Relaxed structures from a DFT study of the coincidence interface of Rh(111) with TiN(001)

They can include metastable forms and reference structures, such as a clean host or a free molecule. Learned potentials proposed many of the starting structures, and made any amorphous part.

A slab (N44Rh63Ti44), relaxed in r2SCAN with the first 22 atoms held:
151
Lattice="-2.6874 9.3093 0 -10.7495 0 0 0 0 28.1495" pbc="T T F"
N 0 0 22.149
Ti -2.077 0.423 22.149
N -4.153 0.846 22.149
Ti -6.23 1.269 22.149
N -8.306 1.693 22.149
Ti -10.383 2.116 22.149
N -1.71 2.539 22.149
Ti -3.787 2.962 22.149
N -5.863 3.385 22.149
Ti -7.94 3.808 22.149
N -10.017 4.231 22.149
Ti -1.344 4.655 22.149
N -3.42 5.078 22.149
Ti -5.497 5.501 22.149
N -7.573 5.924 22.149
Ti -9.65 6.347 22.149
N -11.727 6.77 22.149
Ti -3.054 7.194 22.149
N -5.13 7.617 22.149
Ti -7.207 8.04 22.149
N -9.284 8.463 22.149
Ti -11.36 8.886 22.149
Rh -8.732 0.43 7.133
Rh -6.075 0.425 7.139
Rh -3.385 0.424 7.096
Rh -0.67 0.418 7.084
Rh -4.73 2.741 7.096
Rh -2.015 2.744 7.088
Rh -10.066 2.756 7.113
Rh -7.401 2.761 7.129
Rh -11.415 5.084 7.116
Rh -8.732 5.092 7.137
Rh -6.063 5.073 7.102
Rh -3.368 5.063 7.089
Rh -12.762 7.403 7.106
Rh -7.404 7.405 7.135
Rh -4.714 7.393 7.08
Rh -10.089 7.409 7.157
Rh -3.383 1.986 9.209
Rh -0.647 1.978 9.221
Rh -4.72 4.3 9.231
Rh -2.009 4.306 9.238
Rh -6.063 6.622 9.247
Rh -3.358 6.611 9.226
Rh -4.71 8.947 9.189
Rh -8.727 1.976 9.302
Rh -6.065 1.988 9.308
Rh -10.067 4.303 9.277
Rh -7.396 4.31 9.311
Rh -11.424 6.621 9.286
Rh -8.74 6.636 9.324
Rh -12.746 8.952 9.257
Rh -10.085 8.959 9.336
Rh -7.424 8.97 9.277
Rh -2.03 1.206 11.284
Rh -6.056 8.18 11.35
Rh -3.372 8.173 11.339
Rh -10.072 1.171 11.441
Rh -4.694 1.224 11.444
Rh -11.416 3.525 11.409
Rh -3.368 3.564 11.374
Rh -4.691 5.828 11.391
Rh -7.396 1.216 11.494
Rh -8.746 3.522 11.461
Rh -6.005 3.552 11.489
Rh -10.099 5.84 11.453
Rh -2.044 5.845 11.452
Rh -7.359 5.88 11.5
Rh -11.444 8.142 11.477
Rh -8.733 8.207 11.507
Rh -2.024 2.729 13.441
Rh -3.333 0.424 13.524
Rh -0.735 0.413 13.499
Rh -4.754 7.409 13.458
Rh -7.428 2.782 13.641
Rh -8.802 5.063 13.604
Rh -10.182 7.332 13.648
Rh -2.22 7.29 13.737
Rh -8.794 0.29 13.827
Rh -6.063 0.559 13.817
Rh -10.092 2.683 13.816
Rh -4.563 2.829 13.75
Rh -11.543 5.017 13.8
Rh -6.004 5.123 13.803
Rh -7.45 7.474 13.811
Ti -3.415 5.077 15.726
Ti -4.181 0.877 15.806
Ti -1.651 2.49 15.776
N -3.816 2.963 15.841
Ti -5.927 3.386 15.838
Ti -11.655 6.77 15.849
N -3.015 7.196 15.836
Ti -5.183 7.665 15.78
Ti -13.404 9.285 15.808
N -6.228 1.221 15.929
Ti -8.311 1.747 15.875
N -10.366 2.155 15.926
Ti -9.975 4.287 15.882
N -12.08 4.675 15.871
N -5.498 5.474 15.871
Ti -7.604 5.869 15.852
N -7.214 8.003 15.925
Ti -9.263 8.411 15.851
N -11.354 8.938 15.927
N -2.073 0.422 15.992
N -7.944 3.805 16.047
N -9.638 6.354 16.041
N -1.714 2.547 17.939
N -3.417 5.079 17.868
N -5.121 7.608 17.939
N -10.747 0 17.951
Ti -2.075 0.422 17.995
N -4.15 0.847 17.95
Ti -6.214 1.243 18.021
N -8.305 1.694 17.976
Ti -10.391 2.13 18.027
Ti -3.785 2.971 17.97
N -5.855 3.38 17.956
N -10.021 4.236 17.983
Ti -1.356 4.658 17.987
Ti -5.481 5.498 17.982
N -7.562 5.921 17.977
N -11.729 6.776 17.958
Ti -3.051 7.185 17.969
Ti -7.195 8.022 18.023
N -9.278 8.463 17.97
Ti -11.367 8.911 18.019
Ti -7.927 3.799 18.063
Ti -9.652 6.362 18.061
N -2.076 0.424 20.146
Ti -4.147 0.849 20.087
N -6.226 1.271 20.138
Ti -8.306 1.69 20.095
N -10.386 2.114 20.14
Ti -1.715 2.542 20.083
N -3.783 2.964 20.121
Ti -5.852 3.384 20.089
Ti -10.025 4.232 20.097
N -1.348 4.656 20.125
Ti -3.419 5.079 20.07
N -5.49 5.501 20.123
Ti -7.562 5.924 20.098
Ti -11.735 6.772 20.088
N -3.056 7.193 20.122
Ti -5.123 7.615 20.083
N -7.201 8.042 20.139
Ti -9.28 8.465 20.096
N -11.36 8.884 20.138
Ti -2.691 9.306 20.087
N -7.938 3.809 20.163
N -9.649 6.347 20.162

A slab (N44Rh64Ti44), relaxed in r2SCAN with the first 22 atoms held:
152
Lattice="-2.6874 9.3093 0 -10.7495 0 0 0 0 28.1495" pbc="T T F"
N 0 0 22.149
Ti -2.077 0.423 22.149
N -4.153 0.846 22.149
Ti -6.23 1.269 22.149
N -8.306 1.693 22.149
Ti -10.383 2.116 22.149
N -1.71 2.539 22.149
Ti -3.787 2.962 22.149
N -5.863 3.385 22.149
Ti -7.94 3.808 22.149
N -10.017 4.231 22.149
Ti -1.344 4.655 22.149
N -3.42 5.078 22.149
Ti -5.497 5.501 22.149
N -7.573 5.924 22.149
Ti -9.65 6.347 22.149
N -11.727 6.77 22.149
Ti -3.054 7.194 22.149
N -5.13 7.617 22.149
Ti -7.207 8.04 22.149
N -9.284 8.463 22.149
Ti -11.36 8.886 22.149
Rh -3.995 0.843 6.982
Rh -6.693 0.858 7.011
Rh -1.289 0.86 7.011
Rh -10.701 3.2 7.042
Rh -8.037 3.195 7.032
Rh -5.346 3.177 6.98
Rh -2.637 3.184 6.996
Rh -12.038 5.523 7.035
Rh -9.377 5.525 7.045
Rh -6.699 5.507 6.987
Rh -3.985 5.506 6.989
Rh -8.042 7.835 7
Rh -5.332 7.828 6.988
Rh -2.629 7.844 7.025
Rh -10.712 7.854 7.049
Rh -9.36 0.875 7.053
Rh -5.363 0.08 9.125
Rh -2.634 0.078 9.123
Rh -3.994 2.405 9.104
Rh -5.353 4.733 9.098
Rh -2.624 4.738 9.143
Rh -6.704 7.061 9.108
Rh -3.968 7.063 9.132
Rh -10.69 0.082 9.186
Rh -8.026 0.092 9.237
Rh -9.364 2.416 9.24
Rh -6.709 2.413 9.158
Rh -1.281 2.408 9.153
Rh -10.699 4.742 9.233
Rh -8.048 4.749 9.2
Rh -12.038 7.068 9.21
Rh -9.379 7.076 9.236
Rh -4.005 3.97 11.22
Rh -5.348 6.297 11.215
Rh -6.689 8.62 11.232
Rh -5.342 1.632 11.256
Rh -2.651 1.638 11.256
Rh -1.312 3.937 11.337
Rh -6.681 3.962 11.299
Rh -2.641 6.267 11.34
Rh -3.989 8.607 11.307
Rh -10.731 1.61 11.369
Rh -8.001 1.658 11.435
Rh -9.359 3.988 11.43
Rh -10.721 6.293 11.408
Rh -8.008 6.301 11.381
Rh -12.071 8.604 11.389
Rh -9.334 8.638 11.418
Rh -3.999 0.875 13.395
Rh -5.329 3.194 13.416
Rh -4.033 5.501 13.413
Rh -5.358 7.837 13.384
Rh -9.427 0.849 13.536
Rh -10.78 3.156 13.548
Rh -2.698 3.175 13.498
Rh -6.646 5.518 13.503
Rh -10.755 7.853 13.556
Rh -1.354 0.835 13.703
Rh -12.093 5.431 13.732
Rh -7.96 7.869 13.71
Rh -6.698 0.897 13.769
Rh -8.07 3.254 13.782
Rh -9.399 5.617 13.759
Rh -2.665 7.789 13.757
Ti -4.17 0.845 15.729
Ti -5.891 3.404 15.748
Ti -3.39 5.02 15.738
Ti -5.078 7.571 15.716
Ti -10.706 0.068 15.841
Ti -8.329 1.637 15.824
Ti -1.668 2.543 15.778
Ti -10.013 4.177 15.807
Ti -7.597 5.944 15.79
Ti -11.734 6.84 15.829
Ti -9.344 8.454 15.815
N -2.048 0.449 15.877
N -6.242 1.244 15.892
N -7.941 3.761 15.907
N -12.089 4.694 15.912
N -9.643 6.295 15.906
N -3.036 7.232 15.896
N -7.229 8.016 15.873
N -3.781 2.965 15.975
N -5.49 5.487 15.974
N -10.372 2.12 16.054
N -11.362 8.888 16.06
N -4.15 0.839 17.934
N -5.863 3.376 17.947
N -3.418 5.082 17.944
N -7.572 5.916 17.94
N -5.13 7.622 17.932
N -0.007 0.004 17.972
Ti -2.083 0.428 17.986
Ti -6.22 1.26 18.004
N -8.297 1.688 17.975
Ti -10.39 2.134 18.04
N -1.714 2.544 17.952
Ti -3.787 2.961 17.978
Ti -7.93 3.788 18.007
N -10.016 4.231 17.956
Ti -1.355 4.676 17.996
Ti -5.492 5.497 17.976
Ti -9.641 6.316 18.005
N -11.728 6.769 17.958
Ti -3.064 7.203 18.001
Ti -7.201 8.034 17.98
N -9.276 8.451 17.952
Ti -11.355 8.881 18.05
N -2.08 0.423 20.128
Ti -4.151 0.843 20.082
N -6.225 1.267 20.131
Ti -8.298 1.694 20.097
Ti -1.718 2.542 20.091
N -3.788 2.962 20.142
Ti -5.86 3.384 20.088
N -7.937 3.809 20.132
Ti -10.016 4.234 20.092
N -1.345 4.652 20.134
Ti -3.422 5.079 20.089
N -5.495 5.501 20.142
Ti -7.569 5.923 20.082
N -9.649 6.347 20.134
Ti -11.729 6.766 20.089
N -3.056 7.192 20.131
Ti -5.132 7.618 20.083
N -7.203 8.038 20.126
Ti -9.275 8.457 20.087
Ti -2.697 9.308 20.094
N -10.383 2.116 20.16
N -11.36 8.885 20.162

A slab (N44Rh64Ti44), relaxed in r2SCAN with the first 22 atoms held:
152
Lattice="-2.6874 9.3093 0 -10.7495 0 0 0 0 28.1495" pbc="T T F"
N 0 0 22.149
Ti -2.077 0.423 22.149
N -4.153 0.846 22.149
Ti -6.23 1.269 22.149
N -8.306 1.693 22.149
Ti -10.383 2.116 22.149
N -1.71 2.539 22.149
Ti -3.787 2.962 22.149
N -5.863 3.385 22.149
Ti -7.94 3.808 22.149
N -10.017 4.231 22.149
Ti -1.344 4.655 22.149
N -3.42 5.078 22.149
Ti -5.497 5.501 22.149
N -7.573 5.924 22.149
Ti -9.65 6.347 22.149
N -11.727 6.77 22.149
Ti -3.054 7.194 22.149
N -5.13 7.617 22.149
Ti -7.207 8.04 22.149
N -9.284 8.463 22.149
Ti -11.36 8.886 22.149
Rh -4.048 1.465 6.91
Rh -1.335 1.466 6.912
Rh -5.393 3.797 6.911
Rh -2.689 3.79 6.902
Rh -12.077 6.136 6.937
Rh -6.737 6.132 6.922
Rh -4.036 6.117 6.897
Rh -5.386 8.444 6.902
Rh -8.081 8.463 6.941
Rh -2.672 8.455 6.923
Rh -9.391 1.49 6.965
Rh -6.73 1.48 6.956
Rh -10.732 3.816 6.955
Rh -8.064 3.814 6.964
Rh -9.403 6.146 6.979
Rh -10.74 8.471 6.98
Rh -2.693 0.692 9.031
Rh -4.049 3.022 9.042
Rh -1.329 3.023 9.035
Rh -2.677 5.346 9.02
Rh -5.4 5.354 9.05
Rh -4.028 7.672 9.02
Rh -10.727 0.696 9.061
Rh -5.406 0.699 9.094
Rh -9.385 3.038 9.147
Rh -6.74 3.027 9.115
Rh -10.724 5.367 9.134
Rh -8.078 5.361 9.14
Rh -12.066 7.684 9.105
Rh -6.75 7.684 9.066
Rh -8.048 0.709 9.178
Rh -9.414 7.696 9.178
Rh -10.76 2.249 11.214
Rh -2.684 2.248 11.16
Rh -5.378 2.262 11.242
Rh -4.03 4.59 11.156
Rh -1.353 4.571 11.19
Rh -5.38 6.927 11.166
Rh -2.692 6.89 11.177
Rh -4.029 9.219 11.167
Rh -6.724 9.256 11.199
Rh -6.719 4.58 11.269
Rh -8.062 6.904 11.319
Rh -12.106 9.235 11.275
Rh -8.034 2.258 11.388
Rh -9.388 4.588 11.375
Rh -10.753 6.919 11.362
Rh -9.39 9.226 11.413
Rh -3.998 1.483 13.394
Rh -1.342 1.463 13.401
Rh -10.827 3.77 13.421
Rh -5.326 3.813 13.413
Rh -2.689 3.792 13.383
Rh -12.184 6.095 13.423
Rh -6.682 6.123 13.438
Rh -4.057 6.119 13.373
Rh -5.389 8.446 13.371
Rh -2.751 8.436 13.418
Rh -9.475 1.461 13.462
Rh -8.017 8.431 13.589
Rh -6.673 1.451 13.746
Rh -10.846 8.483 13.724
Rh -8.082 3.789 13.768
Rh -9.472 6.136 13.77
Ti -3.417 5.054 15.633
Ti -0.042 0.081 15.696
Ti -4.105 0.779 15.706
Ti -1.72 2.593 15.659
Ti -11.772 6.793 15.743
Ti -5.101 7.537 15.655
Ti -8.343 1.71 15.772
Ti -5.836 3.364 15.753
Ti -10.049 4.23 15.761
Ti -7.559 5.923 15.77
Ti -9.284 8.472 15.805
N -6.24 1.278 15.878
N -7.943 3.811 15.893
N -9.647 6.335 15.891
N -7.207 8.027 15.923
N -11.355 8.876 15.87
N -2.075 0.42 15.991
N -10.402 2.143 16.006
N -3.783 2.954 16.008
N -1.354 4.666 16.023
N -5.485 5.477 16.008
N -3.056 7.185 16.005
N -0.002 0.003 17.947
N -4.153 0.838 17.945
N -8.31 1.692 17.934
N -5.863 3.376 17.949
N -7.574 5.92 17.942
N -11.732 6.777 17.949
N -9.286 8.462 17.931
Ti -2.075 0.42 17.97
Ti -6.229 1.275 17.985
Ti -10.399 2.124 17.991
N -1.715 2.54 17.968
Ti -3.775 2.95 17.971
Ti -7.943 3.808 17.991
N -10.021 4.237 17.952
Ti -1.364 4.667 17.984
N -3.423 5.074 17.973
Ti -5.483 5.488 17.981
Ti -9.654 6.337 17.986
Ti -3.068 7.2 17.967
N -5.133 7.611 17.955
Ti -7.196 8.036 17.986
Ti -11.372 8.881 17.987
Ti -0.002 0.001 20.092
N -2.077 0.422 20.143
Ti -4.153 0.841 20.089
N -6.23 1.267 20.124
Ti -8.308 1.691 20.079
N -10.385 2.117 20.146
Ti -1.714 2.538 20.102
N -3.788 2.96 20.146
Ti -5.863 3.38 20.088
N -7.94 3.807 20.124
Ti -10.018 4.234 20.089
N -1.346 4.655 20.149
Ti -3.422 5.077 20.105
N -5.497 5.499 20.146
Ti -7.574 5.924 20.083
N -9.651 6.349 20.123
Ti -11.728 6.774 20.089
N -3.056 7.193 20.144
Ti -5.13 7.615 20.097
N -7.207 8.038 20.133
Ti -9.284 8.464 20.073
N -11.363 8.888 20.124

A slab (N44Rh60Ti44), relaxed in r2SCAN with the first 22 atoms held:
148
Lattice="-2.6874 9.3093 0 -10.7495 0 0 0 0 28.1495" pbc="T T F"
N 0 0 22.149
Ti -2.077 0.423 22.149
N -4.153 0.846 22.149
Ti -6.23 1.269 22.149
N -8.306 1.693 22.149
Ti -10.383 2.116 22.149
N -1.71 2.539 22.149
Ti -3.787 2.962 22.149
N -5.863 3.385 22.149
Ti -7.94 3.808 22.149
N -10.017 4.231 22.149
Ti -1.344 4.655 22.149
N -3.42 5.078 22.149
Ti -5.497 5.501 22.149
N -7.573 5.924 22.149
Ti -9.65 6.347 22.149
N -11.727 6.77 22.149
Ti -3.054 7.194 22.149
N -5.13 7.617 22.149
Ti -7.207 8.04 22.149
N -9.284 8.463 22.149
Ti -11.36 8.886 22.149
Rh -1.279 1.339 7.315
Rh -2.633 3.676 7.318
Rh -3.964 6.003 7.349
Rh -2.613 8.332 7.348
Rh -9.305 1.345 7.4
Rh -6.642 1.348 7.449
Rh -3.974 1.354 7.406
Rh -10.652 3.681 7.368
Rh -7.972 3.675 7.41
Rh -5.315 3.69 7.418
Rh -12.013 6.011 7.367
Rh -9.314 6.008 7.403
Rh -6.651 6.016 7.438
Rh -10.656 8.325 7.423
Rh -7.989 8.341 7.448
Rh -5.317 8.325 7.371
Rh -1.3 2.886 9.424
Rh -10.698 0.558 9.472
Rh -2.617 0.559 9.51
Rh -9.309 2.922 9.543
Rh -3.97 2.907 9.541
Rh -2.645 5.22 9.462
Rh -10.657 5.251 9.514
Rh -3.962 7.542 9.504
Rh -12.03 7.564 9.53
Rh -7.987 0.584 9.598
Rh -5.301 0.568 9.612
Rh -6.642 2.905 9.592
Rh -7.982 5.235 9.585
Rh -5.302 5.234 9.578
Rh -9.333 7.562 9.595
Rh -6.641 7.555 9.589
Rh -10.674 2.122 11.522
Rh -12.017 4.466 11.5
Rh -2.595 6.727 11.65
Rh -5.309 2.136 11.748
Rh -2.64 2.089 11.652
Rh -10.711 6.812 11.749
Rh -12.061 9.148 11.685
Rh -6.621 9.113 11.741
Rh -3.921 9.065 11.685
Rh -7.988 2.14 11.815
Rh -9.343 4.483 11.771
Rh -6.651 4.47 11.758
Rh -3.957 4.467 11.759
Rh -8.001 6.784 11.768
Rh -5.278 6.812 11.756
Rh -9.35 9.098 11.805
Rh -1.183 2.972 13.548
Rh -2.337 0.504 13.939
Rh -9.82 1.638 13.905
Rh -3.908 2.859 13.934
Rh -12.257 5.45 13.875
Rh -3.301 7.507 13.946
Rh -6.363 1.237 13.97
Rh -7.912 3.722 13.965
Rh -5.508 5.453 13.955
Rh -9.511 6.192 13.962
Rh -7.287 7.989 13.971
Rh -11.149 8.541 13.968
Ti -10.035 4.197 15.74
Ti -10.745 0.005 15.795
Ti -4.195 0.829 15.849
Ti -5.857 3.38 15.85
Ti -3.434 5.093 15.76
Ti -7.563 5.897 15.848
Ti -5.17 7.619 15.814
Ti -9.247 8.446 15.838
Ti -8.247 1.678 15.87
N -10.365 2.082 15.902
Ti -1.762 2.512 15.853
N -1.363 4.69 15.882
Ti -11.686 6.802 15.879
N -2.084 0.423 15.957
N -6.22 1.252 15.991
N -3.798 2.974 15.959
N -7.944 3.795 15.979
N -5.499 5.5 15.971
N -9.641 6.322 15.979
N -3.074 7.217 15.956
N -7.207 8.024 15.993
N -11.342 8.865 15.98
N -0.001 0.002 17.942
N -10.026 4.218 17.917
N -3.419 5.08 17.929
Ti -2.074 0.417 18.013
N -4.153 0.844 17.958
Ti -6.223 1.26 18.048
N -8.304 1.685 17.968
Ti -10.38 2.109 17.999
N -1.707 2.543 17.959
Ti -3.786 2.977 18.018
N -5.862 3.383 17.957
Ti -7.951 3.803 18.023
Ti -1.35 4.661 17.989
Ti -5.489 5.499 18.019
N -7.572 5.912 17.958
Ti -9.645 6.319 18.024
N -11.728 6.766 17.967
Ti -3.066 7.197 17.999
N -5.133 7.615 17.951
Ti -7.206 8.026 18.04
N -9.279 8.452 17.965
Ti -11.361 8.879 18.03
Ti -0.001 0.001 20.094
N -2.075 0.423 20.133
Ti -4.149 0.846 20.094
N -6.229 1.267 20.144
Ti -8.309 1.691 20.093
N -10.385 2.115 20.128
Ti -1.706 2.543 20.084
N -3.785 2.963 20.134
Ti -5.861 3.385 20.092
N -7.942 3.806 20.137
Ti -10.024 4.225 20.091
N -1.344 4.652 20.124
Ti -3.416 5.078 20.094
N -5.495 5.499 20.135
Ti -7.574 5.919 20.094
N -9.651 6.342 20.138
Ti -11.728 6.766 20.091
N -3.054 7.193 20.129
Ti -5.129 7.615 20.096
N -7.206 8.037 20.141
Ti -9.284 8.458 20.098
N -11.36 8.884 20.138

A slab (N44Rh65Ti44), relaxed in r2SCAN with the first 22 atoms held:
153
Lattice="-2.6874 9.3093 0 -10.7495 0 0 0 0 28.1495" pbc="T T F"
N 0 0 22.149
Ti -2.077 0.423 22.149
N -4.153 0.846 22.149
Ti -6.23 1.269 22.149
N -8.306 1.693 22.149
Ti -10.383 2.116 22.149
N -1.71 2.539 22.149
Ti -3.787 2.962 22.149
N -5.863 3.385 22.149
Ti -7.94 3.808 22.149
N -10.017 4.231 22.149
Ti -1.344 4.655 22.149
N -3.42 5.078 22.149
Ti -5.497 5.501 22.149
N -7.573 5.924 22.149
Ti -9.65 6.347 22.149
N -11.727 6.77 22.149
Ti -3.054 7.194 22.149
N -5.13 7.617 22.149
Ti -7.207 8.04 22.149
N -9.284 8.463 22.149
Ti -11.36 8.886 22.149
Rh -7.6 2.219 6.712
Rh -4.912 2.2 6.686
Rh -2.207 2.196 6.703
Rh -11.613 4.537 6.738
Rh -8.949 4.541 6.745
Rh -6.265 4.53 6.708
Rh -3.556 4.525 6.712
Rh -10.278 6.87 6.713
Rh -7.614 6.857 6.709
Rh -4.904 6.854 6.696
Rh -2.215 6.879 6.723
Rh -11.623 9.219 6.707
Rh -8.936 9.212 6.655
Rh -6.245 9.183 6.694
Rh -3.55 9.198 6.708
Rh -10.271 2.23 6.763
Rh -3.561 1.43 8.828
Rh -2.195 3.722 8.842
Rh -4.913 3.751 8.83
Rh -6.267 6.088 8.824
Rh -3.562 6.098 8.838
Rh -10.245 8.449 8.809
Rh -7.609 8.425 8.838
Rh -4.896 8.423 8.838
Rh -8.941 1.447 8.921
Rh -6.253 1.446 8.852
Rh -0.863 1.456 8.915
Rh -7.618 3.761 8.885
Rh -11.619 6.093 8.886
Rh -8.967 6.098 8.9
Rh -12.975 8.459 8.857
Rh -10.297 3.76 8.963
Rh -2.32 5.219 10.923
Rh -11.576 7.807 10.883
Rh -4.904 0.663 11.002
Rh -2.24 0.668 11
Rh -6.252 2.993 11.014
Rh -3.575 2.973 11.006
Rh -7.605 5.33 11.017
Rh -4.925 5.299 10.974
Rh -6.255 7.642 10.954
Rh -10.273 0.698 11.142
Rh -7.564 0.679 11.074
Rh -8.933 2.983 11.123
Rh -10.254 5.309 11.135
Rh -3.517 7.628 11.063
Rh -8.964 7.653 11.084
Rh -11.611 3.029 11.263
Rh -12.079 6.489 12.757
Rh -0.937 0.001 13.149
Rh -5.073 6.81 13.088
Rh -3.563 4.554 13.216
Rh -7.535 6.823 13.204
Rh -6.239 9.152 13.228
Rh -7.539 2.155 13.298
Rh -4.911 2.191 13.257
Rh -2.325 2.155 13.299
Rh -8.901 4.453 13.315
Rh -6.253 4.478 13.271
Rh -8.878 9.168 13.29
Rh -10.203 2.078 13.735
Rh -11.63 4.255 13.763
Rh -11.556 9.018 13.772
Rh -9.952 6.739 13.932
Rh -2.968 7.176 14.209
Ti -4.156 0.884 15.506
Ti -5.871 3.333 15.543
Ti -7.527 5.825 15.61
Ti -8.267 1.695 15.702
Ti -1.739 2.544 15.728
Ti -9.969 4.195 15.74
Ti -0.026 0.037 15.805
Ti -3.484 5.053 15.792
Ti -5.214 7.694 15.83
Ti -9.221 8.481 15.767
N -10.374 2.1 15.869
N -1.347 4.665 15.888
N -9.628 6.332 15.914
Ti -11.724 6.731 15.897
N -11.364 8.903 15.881
N -2.099 0.434 15.987
N -6.209 1.261 15.981
N -3.803 2.974 15.986
N -7.907 3.78 15.984
N -5.507 5.494 15.971
N -7.205 8.053 15.974
N -3.082 7.2 16.11
N -8.299 1.689 17.935
N -1.714 2.543 17.939
N -10.008 4.223 17.926
N -7.57 5.917 17.943
N -9.281 8.464 17.939
N -10.752 0.021 17.95
Ti -2.104 0.458 17.995
N -4.158 0.85 17.977
Ti -6.209 1.278 17.97
Ti -10.368 2.121 17.995
Ti -3.812 2.953 17.973
N -5.863 3.377 17.969
Ti -7.92 3.793 17.976
Ti -1.343 4.622 17.989
N -3.428 5.063 17.96
Ti -5.527 5.479 17.982
Ti -9.616 6.334 17.979
N -11.714 6.763 17.956
Ti -3.072 7.194 18.022
N -5.153 7.626 17.958
Ti -7.215 8.047 17.989
Ti -11.349 8.908 17.979
Ti -10.747 0.014 20.089
N -2.079 0.428 20.148
Ti -4.157 0.851 20.106
N -6.229 1.27 20.144
Ti -8.304 1.688 20.088
N -10.381 2.118 20.121
Ti -1.71 2.542 20.085
N -3.789 2.959 20.144
Ti -5.864 3.384 20.104
N -7.938 3.805 20.143
Ti -10.013 4.226 20.082
N -12.092 4.653 20.128
Ti -3.424 5.066 20.091
N -5.5 5.498 20.144
Ti -7.573 5.92 20.094
N -9.646 6.342 20.12
Ti -11.717 6.77 20.077
N -3.055 7.195 20.144
Ti -5.143 7.619 20.087
N -7.21 8.041 20.144
Ti -9.281 8.462 20.084
N -11.359 8.887 20.119

A slab (N44Rh58Ti44), relaxed in r2SCAN with the first 22 atoms held:
146
Lattice="-2.6874 9.3093 0 -10.7495 0 0 0 0 28.1495" pbc="T T F"
N 0 0 22.149
Ti -2.077 0.423 22.149
N -4.153 0.846 22.149
Ti -6.23 1.269 22.149
N -8.306 1.693 22.149
Ti -10.383 2.116 22.149
N -1.71 2.539 22.149
Ti -3.787 2.962 22.149
N -5.863 3.385 22.149
Ti -7.94 3.808 22.149
N -10.017 4.231 22.149
Ti -1.344 4.655 22.149
N -3.42 5.078 22.149
Ti -5.497 5.501 22.149
N -7.573 5.924 22.149
Ti -9.65 6.347 22.149
N -11.727 6.77 22.149
Ti -3.054 7.194 22.149
N -5.13 7.617 22.149
Ti -7.207 8.04 22.149
N -9.284 8.463 22.149
Ti -11.36 8.886 22.149
Rh -7.936 0.714 7.45
Rh -9.278 3.023 7.436
Rh -10.616 0.694 7.503
Rh -5.21 0.687 7.477
Rh -2.538 0.7 7.523
Rh -6.566 3.021 7.477
Rh -3.878 3.02 7.506
Rh -1.21 3.028 7.527
Rh -10.605 5.336 7.475
Rh -7.917 5.348 7.469
Rh -5.228 5.333 7.507
Rh -2.548 5.356 7.539
Rh -11.952 7.673 7.484
Rh -9.269 7.686 7.454
Rh -6.556 7.668 7.481
Rh -3.89 7.681 7.533
Rh -7.945 2.25 9.586
Rh -5.221 2.261 9.634
Rh -9.277 4.545 9.596
Rh -6.577 4.577 9.643
Rh -10.615 6.889 9.604
Rh -7.916 6.911 9.591
Rh -11.947 9.225 9.624
Rh -9.276 9.232 9.577
Rh -10.606 2.245 9.651
Rh -2.543 2.246 9.682
Rh -11.946 4.58 9.686
Rh -3.883 4.573 9.672
Rh -5.231 6.896 9.657
Rh -2.535 6.903 9.683
Rh -6.577 9.234 9.65
Rh -3.883 9.225 9.684
Rh -6.596 1.504 11.667
Rh -9.222 6.074 11.672
Rh -9.211 1.464 11.818
Rh -1.203 1.475 11.826
Rh -7.917 3.79 11.766
Rh -2.561 3.797 11.839
Rh -6.607 6.143 11.82
Rh -3.912 6.123 11.825
Rh -10.549 8.411 11.761
Rh -5.266 8.434 11.826
Rh -7.956 8.487 11.758
Rh -2.52 8.502 11.828
Rh -3.9 1.462 11.875
Rh -10.577 3.793 11.851
Rh -5.243 3.818 11.854
Rh -11.93 6.166 11.883
Rh -2.231 0.452 13.996
Rh -6.005 0.956 13.98
Rh -10.501 2.172 13.989
Rh -3.88 2.959 14.001
Rh -11.989 4.636 13.991
Rh -5.363 5.426 14
Rh -9.864 6.701 13.964
Rh -2.937 7.175 13.99
Rh -7.042 7.765 13.988
Rh -11.503 9.152 13.98
Ti -0.02 0.004 15.842
Ti -4.135 0.853 15.838
Ti -8.309 1.745 15.8
Ti -5.886 3.395 15.8
Ti -9.989 4.223 15.801
Ti -7.566 5.874 15.8
Ti -11.742 6.763 15.826
Ti -5.106 7.612 15.846
Ti -9.278 8.47 15.811
Ti -1.718 2.548 15.865
N -7.937 3.809 15.878
Ti -3.405 5.068 15.866
N -9.638 6.339 15.946
N -2.071 0.416 15.997
N -6.238 1.28 15.965
N -10.38 2.127 15.978
N -3.779 2.957 15.999
N -1.347 4.661 15.987
N -5.495 5.49 15.988
N -3.052 7.198 15.991
N -7.201 8.034 15.98
N -11.363 8.896 15.973
N -8.306 1.7 17.934
N -5.868 3.386 17.938
N -10.009 4.232 17.934
N -7.572 5.918 17.934
N -9.282 8.463 17.948
N -10.746 0.004 17.957
Ti -2.078 0.42 18.036
N -4.154 0.845 17.962
Ti -6.232 1.268 18.002
Ti -10.376 2.12 18.01
N -1.707 2.542 17.963
Ti -3.796 2.958 18.027
Ti -7.939 3.809 18.023
Ti -12.08 4.66 18.021
N -3.418 5.076 17.964
Ti -5.499 5.497 18.014
Ti -9.647 6.351 17.993
N -11.722 6.772 17.955
Ti -3.047 7.198 18.032
N -5.129 7.613 17.96
Ti -7.209 8.032 18
Ti -11.355 8.893 17.996
N -2.076 0.424 20.14
Ti -4.156 0.847 20.097
N -6.23 1.269 20.129
Ti -8.302 1.698 20.088
N -10.38 2.117 20.134
Ti -1.708 2.539 20.095
N -3.787 2.963 20.14
Ti -5.868 3.382 20.09
N -7.939 3.809 20.143
Ti -10.01 4.236 20.088
N -12.09 4.655 20.137
Ti -3.42 5.08 20.094
N -5.499 5.5 20.136
Ti -7.577 5.919 20.088
N -9.648 6.347 20.126
Ti -11.722 6.77 20.096
N -3.052 7.193 20.138
Ti -5.13 7.618 20.096
N -7.208 8.038 20.133
Ti -9.283 8.463 20.095
N -11.358 8.888 20.131
Ti -13.434 9.308 20.096
